Relaxed surfaces of Dy3Ni3Cu (Cmcm)

Miller indices refer to the conventional cell with roughly a = 4.1 Å, b = 9.8 Å, c = 13.1 Å. A slab's termination, or an adsorbate's site, needn't be the most stable one. Unless it was free, the lattice is the bulk crystal's, which may come from another functional.

A (010) slab (4 Cu, 12 Dy and 12 Ni atoms), relaxed in RPBE:
28
Lattice="4.0759 0 0 0 13.2698 0 0 0 26.2713" pbc="T T F"
Dy 0 1.418 8.084
Dy 0 5.217 8.084
Ni 2.038 3.317 8.681
Ni 2.038 1.152 9.969
Ni 2.038 5.483 9.969
Dy 0 9.952 10.63
Dy 0 3.317 10.722
Cu 0 0.039 10.756
Cu 0 6.595 10.756
Ni 2.038 7.803 11.368
Ni 2.038 12.101 11.368
Ni 2.038 9.952 12.628
Dy 2.038 1.37 12.84
Dy 2.038 5.264 12.84
Dy 0 8.005 13.431
Dy 0 11.899 13.431
Ni 0 3.317 13.643
Ni 0 1.168 14.904
Ni 0 5.467 14.904
Cu 2.038 6.674 15.515
Dy 2.038 9.952 15.55
Cu 2.038 13.23 15.515
Dy 2.038 3.317 15.641
Ni 0 7.787 16.302
Ni 0 12.118 16.302
Ni 0 9.952 17.59
Dy 2.038 8.053 18.187
Dy 2.038 11.852 18.187

A (010) slab with S added as an adsorbate (8 Cu, 24 Dy, 24 Ni and 1 S atoms), relaxed in RPBE with the first 28 atoms held:
57
Lattice="8.1518 0 0 0 13.2698 0 0 0 26.2713" pbc="T T F"
Dy 0 1.418 6.834
Dy 4.076 1.418 6.834
Dy 0 5.217 6.834
Dy 4.076 5.217 6.834
Ni 2.038 3.317 7.431
Ni 6.114 3.317 7.431
Ni 2.038 1.152 8.719
Ni 6.114 1.152 8.719
Ni 2.038 5.483 8.719
Ni 6.114 5.483 8.719
Dy 0 9.952 9.38
Dy 4.076 9.952 9.38
Cu 0 0.039 9.506
Cu 4.076 0.039 9.506
Dy 0 3.317 9.472
Dy 4.076 3.317 9.472
Cu 0 6.595 9.506
Cu 4.076 6.595 9.506
Ni 2.038 7.803 10.118
Ni 6.114 7.803 10.118
Ni 2.038 12.101 10.118
Ni 6.114 12.101 10.118
Ni 2.038 9.952 11.378
Ni 6.114 9.952 11.378
Dy 2.038 1.37 11.59
Dy 6.114 1.37 11.59
Dy 2.038 5.264 11.59
Dy 6.114 5.264 11.59
Dy 0 8.006 12.197
Dy 4.076 7.984 12.179
Dy 0 11.899 12.197
Dy 4.076 11.921 12.179
Ni 0 3.317 12.382
Ni 4.076 3.317 12.39
Ni 0 1.174 13.661
Ni 4.076 1.188 13.65
Ni 4.076 5.447 13.65
Ni 0 5.461 13.661
Cu 2.058 6.657 14.287
Cu 6.094 6.657 14.287
Dy 2.102 9.952 14.257
Dy 6.05 9.952 14.257
Cu 2.058 13.247 14.287
Cu 6.094 13.247 14.287
Dy 2.026 3.317 14.398
Dy 6.126 3.317 14.398
Ni 0 7.707 15.003
Ni 0 12.197 15.003
Ni 4.076 7.798 15.059
Ni 4.076 12.107 15.059
Ni 0 9.952 16.061
Ni 4.076 9.952 16.333
Dy 1.935 8.175 17.011
Dy 6.217 8.175 17.011
Dy 1.935 11.73 17.011
Dy 6.217 11.73 17.011
S 0 9.952 18.39

A (010) slab with S added as an adsorbate (8 Cu, 24 Dy, 24 Ni and 1 S atoms), relaxed in RPBE with the first 28 atoms held:
57
Lattice="8.1518 0 0 0 13.2698 0 0 0 26.2713" pbc="T T F"
Dy 0 1.418 6.834
Dy 4.076 1.418 6.834
Dy 0 5.217 6.834
Dy 4.076 5.217 6.834
Ni 2.038 3.317 7.431
Ni 6.114 3.317 7.431
Ni 2.038 1.152 8.719
Ni 6.114 1.152 8.719
Ni 2.038 5.483 8.719
Ni 6.114 5.483 8.719
Dy 0 9.952 9.38
Dy 4.076 9.952 9.38
Cu 0 0.039 9.506
Cu 4.076 0.039 9.506
Dy 0 3.317 9.472
Dy 4.076 3.317 9.472
Cu 0 6.595 9.506
Cu 4.076 6.595 9.506
Ni 2.038 7.803 10.118
Ni 6.114 7.803 10.118
Ni 2.038 12.101 10.118
Ni 6.114 12.101 10.118
Ni 2.038 9.952 11.378
Ni 6.114 9.952 11.378
Dy 2.038 1.37 11.59
Dy 6.114 1.37 11.59
Dy 2.038 5.264 11.59
Dy 6.114 5.264 11.59
Dy 0 8.005 12.176
Dy 4.076 8.005 12.186
Dy 0 11.9 12.189
Dy 4.076 11.897 12.197
Ni 0 3.33 12.398
Ni 4.076 3.321 12.396
Ni 0 1.166 13.648
Ni 4.076 1.176 13.656
Ni 0 5.479 13.674
Ni 4.076 5.463 13.661
Cu 2.045 6.686 14.268
Cu 6.107 6.686 14.268
Dy 2.024 9.928 14.309
Dy 6.128 9.928 14.309
Cu 2.04 13.24 14.273
Cu 6.112 13.24 14.273
Dy 2.037 3.321 14.399
Dy 6.115 3.321 14.399
Ni 0 7.802 14.984
Ni 4.076 7.802 15.028
Ni 0 12.116 15.019
Ni 4.076 12.129 15.053
Ni 4.076 9.946 16.302
Ni 0 10.07 16.383
Dy 1.953 8.065 17.035
Dy 6.199 8.065 17.035
Dy 2.064 11.833 16.953
Dy 6.087 11.833 16.953
S 0 9.138 18.54

A (010) slab with S added as an adsorbate (8 Cu, 24 Dy, 24 Ni and 1 S atoms), relaxed in RPBE with the first 28 atoms held:
57
Lattice="8.1518 0 0 0 13.2698 0 0 0 26.2713" pbc="T T F"
Dy 0 1.418 6.834
Dy 4.076 1.418 6.834
Dy 0 5.217 6.834
Dy 4.076 5.217 6.834
Ni 2.038 3.317 7.431
Ni 6.114 3.317 7.431
Ni 2.038 1.152 8.719
Ni 6.114 1.152 8.719
Ni 2.038 5.483 8.719
Ni 6.114 5.483 8.719
Dy 0 9.952 9.38
Dy 4.076 9.952 9.38
Cu 0 0.039 9.506
Cu 4.076 0.039 9.506
Dy 0 3.317 9.472
Dy 4.076 3.317 9.472
Cu 0 6.595 9.506
Cu 4.076 6.595 9.506
Ni 2.038 7.803 10.118
Ni 6.114 7.803 10.118
Ni 2.038 12.101 10.118
Ni 6.114 12.101 10.118
Ni 2.038 9.952 11.378
Ni 6.114 9.952 11.378
Dy 2.038 1.37 11.59
Dy 6.114 1.37 11.59
Dy 2.038 5.264 11.59
Dy 6.114 5.264 11.59
Dy 0.002 8.006 12.192
Dy 4.069 7.998 12.191
Dy 0.005 11.9 12.182
Dy 4.075 11.909 12.184
Ni 0.002 3.308 12.391
Ni 4.076 3.315 12.392
Ni 0.018 1.161 13.67
Ni 4.086 1.178 13.658
Ni 4.066 5.451 13.653
Ni 8.145 5.466 13.653
Cu 2.042 6.656 14.308
Cu 6.09 6.664 14.258
Dy 2.056 9.967 14.291
Dy 6.086 9.969 14.271
Cu 2.065 13.217 14.264
Cu 6.12 13.238 14.287
Dy 2.035 3.312 14.396
Dy 6.121 3.322 14.394
Ni 8.145 7.745 15.001
Ni 0.01 12.135 14.995
Ni 4.11 12.109 15.043
Ni 4.058 7.796 15.063
Ni 8.114 9.87 16.209
Ni 4.089 9.973 16.315
Dy 6.09 8.04 16.915
Dy 1.985 11.829 17.011
Dy 1.973 8.247 17.065
Dy 6.278 11.721 17.061
S 0.224 10.361 18.477
